Relaxed surfaces of Sr3O10Sc4Ba2Si2Rh2 (I4/mmm)

Miller indices refer to the conventional cell with roughly a = 4.1 Å, c = 42.0 Å. A slab's termination, or an adsorbate's site, needn't be the most stable one. Unless it was free, the lattice is the bulk crystal's, which may come from another functional.

A (001) slab with Sr beyond the crystal's formula (Ba2O10Rh2Sc4Si2Sr4), relaxed in PBEsol:
24
Lattice="4.0889 0 0 0 4.0889 0 0 0 36.8739" pbc="T T F"
Sr 0 0 8.133
O 2.044 0 9.463
O 0 2.044 9.463
Sc 2.044 2.044 9.915
O 2.044 2.044 11.864
Ba 0 0 12.082
Sc 2.044 2.044 13.943
O 2.044 0 14.063
O 0 2.044 14.063
Sr 0 0 15.694
Si 2.044 2.044 17.236
Rh 2.044 0 18.437
Rh 0 2.044 18.437
Si 0 0 19.638
Sr 2.044 2.044 21.18
O 2.044 0 22.811
O 0 2.044 22.811
Sc 0 0 22.931
Ba 2.044 2.044 24.791
O 0 0 25.01
Sc 0 0 26.958
O 2.044 0 27.41
O 0 2.044 27.41
Sr 2.044 2.044 28.741

A (001) slab with Ba2Sc4Sr3O10 beyond the crystal's formula (Ba4O20Rh2Sc8Si2Sr6), relaxed in PBEsol:
42
Lattice="4.0889 0 0 0 4.0889 0 0 0 52.1468" pbc="T T F"
Sr 0 0 7.888
O 2.044 0 9.251
O 0 2.044 9.251
Sc 2.044 2.044 9.656
O 2.044 2.044 11.63
Ba 0 0 11.858
Sc 2.044 2.044 13.624
O 2.044 0 13.867
O 0 2.044 13.867
Sr 0 0 15.662
O 2.044 0 17.126
O 0 2.044 17.126
Sc 2.044 2.044 17.545
O 2.044 2.044 19.496
Ba 0 0 19.598
Sc 2.044 2.044 21.537
O 2.044 0 21.708
O 0 2.044 21.708
Sr 0 0 23.265
Si 2.044 2.044 24.875
Rh 2.044 0 26.073
Rh 0 2.044 26.073
Si 0 0 27.271
Sr 2.044 2.044 28.882
O 2.044 0 30.439
O 0 2.044 30.439
Sc 0 0 30.61
Ba 2.044 2.044 32.549
O 0 0 32.651
Sc 0 0 34.602
O 2.044 0 35.021
O 0 2.044 35.021
Sr 2.044 2.044 36.485
O 2.044 0 38.28
O 0 2.044 38.28
Sc 0 0 38.523
Ba 2.044 2.044 40.289
O 0 0 40.517
Sc 0 0 42.491
O 2.044 0 42.896
O 0 2.044 42.896
Sr 2.044 2.044 44.259

A (001) slab with Rh2Si2Sr2 beyond the crystal's formula (Ba2O10Rh4Sc4Si4Sr5), relaxed in PBEsol:
29
Lattice="4.0889 0 0 0 4.0889 0 0 0 42.6749" pbc="T T F"
Sr 0 0 8.25
Si 2.044 2.044 9.561
Rh 2.044 0 10.789
Rh 0 2.044 10.789
Si 0 0 11.967
Sr 2.044 2.044 13.685
O 2.044 0 15.15
O 0 2.044 15.15
Sc 0 0 15.418
O 0 0 17.419
Ba 2.044 2.044 17.466
Sc 0 0 19.383
O 2.044 0 19.721
O 0 2.044 19.721
Sr 2.044 2.044 21.337
O 2.044 0 22.954
O 0 2.044 22.954
Sc 0 0 23.292
Ba 2.044 2.044 25.209
O 0 0 25.256
Sc 0 0 27.257
O 2.044 0 27.525
O 0 2.044 27.525
Sr 2.044 2.044 28.99
Si 0 0 30.708
Rh 2.044 0 31.886
Rh 0 2.044 31.886
Si 2.044 2.044 33.114
Sr 0 0 34.424

A (001) slab with Ba2Rh2Sc2Si2Sr2O6 beyond the crystal's formula (Ba4O16Rh4Sc6Si4Sr5), relaxed in PBEsol:
39
Lattice="4.0889 0 0 0 4.0889 0 0 0 50.2177" pbc="T T F"
O 2.044 2.044 7.892
Ba 0 0 8.08
Sc 2.044 2.044 9.848
O 2.044 0 10.157
O 0 2.044 10.157
Sr 0 0 11.668
Si 2.044 2.044 13.392
Rh 2.044 0 14.569
Rh 0 2.044 14.569
Si 0 0 15.752
Sr 2.044 2.044 17.472
O 2.044 0 18.93
O 0 2.044 18.93
Sc 0 0 19.19
O 0 0 21.193
Ba 2.044 2.044 21.243
Sc 0 0 23.156
O 2.044 0 23.494
O 0 2.044 23.494
Sr 2.044 2.044 25.109
O 2.044 0 26.723
O 0 2.044 26.723
Sc 0 0 27.062
O 0 0 29.024
Ba 2.044 2.044 28.974
Sc 0 0 31.028
O 2.044 0 31.288
O 0 2.044 31.288
Sr 2.044 2.044 32.746
Si 0 0 34.466
Rh 2.044 0 35.649
Rh 0 2.044 35.649
Si 2.044 2.044 36.826
Sr 0 0 38.549
O 2.044 0 40.061
O 0 2.044 40.061
Sc 2.044 2.044 40.37
Ba 0 0 42.138
O 2.044 2.044 42.326

A (001) slab with Ba2Sc2SrO6 beyond the crystal's formula (Ba4O16Rh2Sc6Si2Sr4), relaxed in PBEsol:
34
Lattice="4.0889 0 0 0 4.0889 0 0 0 44.7044" pbc="T T F"
O 0 0 7.88
Ba 2.044 2.044 8.121
Sc 0 0 9.806
O 2.044 0 10.171
O 0 2.044 10.171
Sr 2.044 2.044 11.815
O 2.044 0 13.42
O 0 2.044 13.42
Sc 0 0 13.755
O 0 0 15.72
Ba 2.044 2.044 15.673
Sc 0 0 17.724
O 2.044 0 17.985
O 0 2.044 17.985
Sr 2.044 2.044 19.446
Si 0 0 21.171
Rh 2.044 0 22.352
Rh 0 2.044 22.352
Si 2.044 2.044 23.534
Sr 0 0 25.259
O 2.044 0 26.72
O 0 2.044 26.72
Sc 2.044 2.044 26.98
Ba 0 0 29.032
O 2.044 2.044 28.984
Sc 2.044 2.044 30.949
O 2.044 0 31.285
O 0 2.044 31.285
Sr 0 0 32.889
O 2.044 0 34.533
O 0 2.044 34.533
Sc 2.044 2.044 34.898
Ba 0 0 36.583
O 2.044 2.044 36.825
